Relaxed crystal structures

AgIn8 (I4/mmm), relaxed in r2SCAN:
{"group": "I4/mmm", "cell": {"a": 9.832, "c": 4.637}, "sites": [["Ag", "2a", 0, 0, 0], ["In", "8h", 0.3395, 0.3395, 0], ["In", "8i", 0.3284, 0, 0]]}

AgIn8 (I4/mmm), relaxed in PBEsol:
{"group": "I4/mmm", "cell": {"a": 9.753, "c": 4.578}, "sites": [["Ag", "2a", 0, 0, 0], ["In", "8h", 0.3398, 0.3398, 0], ["In", "8i", 0.328, 0, 0]]}

TmHg (Pm-3m), relaxed in r2SCAN:
{"group": "Pm-3m", "cell": {"a": 3.639}, "sites": [["Tm", "1a", 0, 0, 0], ["Hg", "1b", 0.5, 0.5, 0.5]]}

TmAu (Cmcm), relaxed in r2SCAN:
{"group": "Cmcm", "cell": {"a": 3.644, "b": 10.773, "c": 4.588}, "sites": [["Tm", "4c", 0, 0.1388, 0.25], ["Au", "4c", 0, 0.411, 0.25]]}
